Relaxed point defects in PbSb2O6 (P-31m)

Each is one defect in a periodic cell, named by the atoms that it adds and removes. Nearby atoms may have rearranged, and its site needn't be the most stable one. Unless it was free, the lattice is the bulk crystal's, which may come from another functional.

Sb in place of one O atom (O47Pb8Sb17, charge +4, atomic moments summing to 0.7 μB), loosely relaxed in r2SCAN:
72
Lattice="-5.3178 -9.2108 0 -10.6357 0 0 0 0 -10.8187" pbc="T T T"
Pb -7.964 -4.566 -10.8
Pb -2.677 -4.229 -10.779
Pb -4.992 -0.268 -10.773
O -14.257 -6.501 -9.254
O -8.996 -6.35 -9.272
O -5.927 -4.629 -9.252
O -3.738 -2.738 -9.258
O -6.313 -7.522 -9.218
O -11.737 -7.441 -9.241
O -11.306 -4.573 -9.207
O -9.026 -2.702 -9.21
O -1.088 -1.793 -9.213
O -3.236 -0.013 -9.248
O -6.358 -1.729 -9.117
Sb -7.989 -7.651 -8.136
Sb -5.332 -6.173 -8.141
Sb -10.613 -6.103 -8.144
Sb -10.649 -3.054 -8.082
Sb -5.324 -3.121 -8.093
Sb -2.692 -1.525 -8.047
Sb -7.953 -1.633 -7.921
Sb -13.265 -7.683 -7.83
O -9.665 -7.484 -7.075
O -4.576 -4.655 -7.087
O -7.421 -9.187 -6.978
O -6.973 -6.346 -7.039
O -9.963 -4.59 -7.031
O -1.656 -2.833 -6.975
O -4.325 -1.809 -6.963
O -4.352 -7.441 -6.932
O -12.222 -6.33 -6.945
O -6.961 -2.99 -6.945
O -9.667 -1.729 -6.934
O -7.293 -0.072 -6.845
Pb -8 -4.72 -5.362
Pb -2.658 -4.503 -5.393
Pb -5.134 -0.04 -5.373
Pb -0.185 -0.039 -5.371
O -8.651 -0.112 -3.961
O -3.754 -6.344 -3.886
O -8.556 -9.203 -3.758
O -11.606 -7.406 -3.846
O -6 -4.624 -3.773
O -9.001 -2.97 -3.78
O -3.683 -2.844 -3.809
O -11.643 -1.817 -3.78
O -6.31 -1.737 -3.807
O -6.312 -7.511 -3.686
O -8.988 -6.357 -3.693
O -11.403 -4.668 -3.628
Sb -13.336 -7.729 -3.052
Sb -7.992 -1.605 -2.758
Sb -5.345 -6.126 -2.657
Sb -5.33 -3.086 -2.708
Sb -2.648 -1.56 -2.708
Sb -7.977 -7.673 -2.606
Sb -10.63 -6.177 -2.595
Sb -10.629 -3.121 -2.645
O -12.678 -9.152 -1.751
O -14.83 -7.515 -1.625
O -4.637 -4.615 -1.599
O -6.955 -2.831 -1.583
O -4.251 -1.845 -1.553
O -9.615 -1.744 -1.615
O -9.663 -7.538 -1.525
O -12.411 -6.568 -1.495
O -6.943 -6.378 -1.488
O -10.045 -4.647 -1.477
O -1.598 -2.758 -1.49
O -2.106 -0.04 -1.49
Sb -13.324 -7.819 -0.09
Pb -0.35 -0.255 -0.007

Sb in place of one Pb atom (O48Pb7Sb17, charge +1), loosely relaxed in r2SCAN:
72
Lattice="-5.3178 -9.2108 0 -10.6357 0 0 0 0 -10.8187" pbc="T T T"
Sb -5.372 -9.201 -10.409
O -8.629 -9.209 -9.267
O -3.699 -6.365 -9.252
O -9.024 -2.832 -9.257
O -3.691 -2.828 -9.252
O -14.167 -9.207 -9.209
O -6.252 -7.652 -9.249
O -11.701 -7.45 -9.247
O -9.001 -6.37 -9.243
O -11.293 -4.578 -9.243
O -5.975 -4.631 -9.244
O -6.382 -1.749 -9.242
O -0.934 -1.548 -9.237
Sb -8.034 -7.695 -8.126
Sb -13.323 -7.646 -8.117
Sb -10.666 -6.137 -8.133
Sb -5.309 -6.128 -8.124
Sb -10.629 -3.08 -8.124
Sb -5.348 -3.071 -8.135
Sb -8.009 -1.562 -8.117
Sb -2.718 -1.516 -8.127
O -6.977 -6.382 -7.11
O -1.668 -2.84 -7.114
O -7.365 0 -7.093
O -9.673 -7.478 -7.031
O -4.33 -7.452 -7.012
O -12.309 -6.338 -7.019
O -10.002 -4.613 -7.027
O -4.683 -4.595 -7.028
O -6.998 -2.881 -7.026
O -9.644 -1.767 -7.005
O -4.352 -1.739 -7.028
O -2.062 0 -7.024
Pb -8.004 -4.594 -5.34
Pb -2.687 -4.615 -5.341
Pb -5.33 0.001 -5.341
Pb -0.031 0.001 -5.328
O -8.631 -9.21 -3.775
O -11.677 -7.47 -3.799
O -6.345 -7.448 -3.793
O -8.992 -6.357 -3.791
O -3.679 -6.338 -3.781
O -11.302 -4.605 -3.791
O -5.982 -4.605 -3.791
O -9 -2.865 -3.793
O -3.678 -2.843 -3.798
O -1.019 -1.751 -3.788
O -6.352 -1.73 -3.793
O -8.655 -0.001 -3.786
Sb -13.327 -7.68 -2.67
Sb -7.98 -7.681 -2.666
Sb -10.654 -6.152 -2.704
Sb -5.333 -6.139 -2.669
Sb -10.647 -3.072 -2.672
Sb -5.334 -3.059 -2.702
Sb -8.009 -1.535 -2.672
Sb -2.661 -1.53 -2.668
O -9.649 -7.479 -1.591
O -4.335 -7.463 -1.559
O -12.295 -6.361 -1.582
O -6.988 -6.342 -1.569
O -10.004 -4.623 -1.592
O -4.685 -4.59 -1.591
O -6.981 -2.863 -1.59
O -1.674 -2.881 -1.58
O -9.642 -1.765 -1.557
O -4.322 -1.744 -1.584
O -7.34 -0.002 -1.585
O -1.989 0 -1.564
Pb -8.007 -4.583 -0.059
Pb -2.688 -4.626 -0.059
Pb -5.34 -0.001 -0.055

One Pb vacancy (O96Pb15Sb32, charge -2), loosely relaxed in r2SCAN:
143
Lattice="10.6357 9.2108 0 -10.6357 9.2108 0 0 9.2108 10.8187" pbc="T T T"
Pb 5.379 9.21 0
O -0.637 4.619 1.597
O -3.66 6.34 1.604
O 1.654 6.35 1.596
O -6.316 7.455 1.594
O -1.003 7.472 1.601
O 4.314 7.47 1.607
O -8.557 9.212 1.592
O -3.302 9.211 1.589
O 2.017 9.211 1.598
O -1.002 10.95 1.6
O -6.316 10.967 1.594
O 4.315 10.952 1.605
O 9.596 11.011 1.601
O -3.659 12.082 1.605
O 1.655 12.072 1.597
O 6.957 12.073 1.604
O -5.965 13.818 1.608
O -0.636 13.802 1.596
O 4.671 13.814 1.607
O 1.678 15.512 1.647
O -3.68 15.559 1.604
O -1.042 16.621 1.599
O 1.68 2.912 1.65
O 7.28 9.211 1.653
Sb -0.014 3.056 2.697
Sb 0.004 6.141 2.705
Sb -2.662 7.678 2.697
Sb 2.66 7.674 2.701
Sb -7.982 10.725 2.696
Sb -2.661 10.743 2.697
Sb 2.661 10.748 2.701
Sb 7.998 10.75 2.703
Sb -5.317 12.281 2.708
Sb 0.004 12.281 2.705
Sb 5.318 12.281 2.712
Sb -5.319 15.351 2.713
Sb -0.015 15.366 2.696
Sb 5.317 15.351 2.707
Sb -2.638 16.882 2.703
Sb 2.652 16.907 2.694
O 0.623 4.604 3.815
O -1.65 6.357 3.806
O -4.307 7.467 3.809
O 1.012 7.466 3.807
O -2.019 9.21 3.803
O 3.301 9.211 3.807
O -4.306 10.953 3.809
O 1.012 10.956 3.806
O 6.334 10.965 3.815
O -6.962 12.051 3.81
O -1.649 12.063 3.807
O 3.664 12.069 3.815
O 8.979 12.083 3.85
O -4.679 13.814 3.818
O 0.625 13.819 3.813
O 5.956 13.818 3.818
O -1.657 15.548 3.849
O -6.973 15.562 3.815
O 3.671 15.579 3.808
O -4.302 16.666 3.816
O 1.004 16.679 3.813
O -2.013 18.421 3.822
O 3.309 18.421 3.844
O 1.005 20.165 3.815
Pb -5.317 9.211 5.407
Pb 5.318 9.211 5.408
Pb -7.996 13.809 5.404
Pb -2.638 13.809 5.412
Pb 2.64 13.823 5.404
Pb 7.998 13.823 5.412
Pb 0.008 18.421 5.36
Pb -0.006 9.211 5.455
O -1.003 7.468 7
O -3.307 9.211 6.971
O 2.015 9.211 6.993
O -1.004 10.955 7
O 4.303 10.967 6.999
O -3.671 12.053 7.006
O 1.658 12.084 6.966
O 6.974 12.071 7.001
O -5.955 13.814 6.998
O -0.622 13.814 7.002
O 4.681 13.819 6.998
O -8.977 15.549 6.966
O -3.662 15.563 7
O 1.651 15.569 7.008
O 6.965 15.581 7.005
O -6.332 16.667 7
O -1.01 16.677 7.009
O 4.308 16.68 7.006
O -3.3 18.422 7.009
O 2.021 18.422 7.012
O -1.011 20.167 7.009
O 4.308 20.165 7.006
O 1.651 21.275 7.009
O -0.622 23.029 7.001
Sb -2.651 10.725 8.12
Sb 2.639 10.75 8.113
Sb -5.316 12.28 8.108
Sb 0.016 12.267 8.119
Sb 5.319 12.282 8.103
Sb -5.316 15.351 8.103
Sb -0.002 15.351 8.11
Sb 5.32 15.352 8.108
Sb -7.997 16.882 8.113
Sb -2.66 16.885 8.114
Sb 2.663 16.889 8.118
Sb 7.985 16.907 8.12
Sb -2.659 19.959 8.114
Sb 2.663 19.954 8.118
Sb -0.002 21.491 8.11
Sb 0.017 24.576 8.118
O 1.041 11.01 9.215
O -1.677 12.121 9.167
O 3.681 12.073 9.212
O -4.669 13.817 9.208
O 0.638 13.83 9.219
O 5.966 13.815 9.208
O -6.955 15.559 9.211
O -1.653 15.56 9.219
O 3.661 15.551 9.21
O -9.594 16.621 9.215
O -4.313 16.68 9.21
O 1.005 16.682 9.215
O 6.319 16.665 9.222
O -7.279 18.421 9.163
O -2.016 18.422 9.217
O 3.303 18.421 9.226
O 8.561 18.421 9.221
O -4.314 20.162 9.209
O 1.004 20.16 9.214
O 6.318 20.177 9.221
O -1.653 21.282 9.219
O 3.662 21.291 9.211
O 0.638 23.012 9.219
O -1.678 24.721 9.166
Pb -2.637 13.766 10.817
Pb 2.638 13.766 10.817
Pb -5.379 18.422 10.815
Pb 0.001 18.421 10.817
Pb -2.637 23.078 10.817
Pb 2.638 23.077 10.816
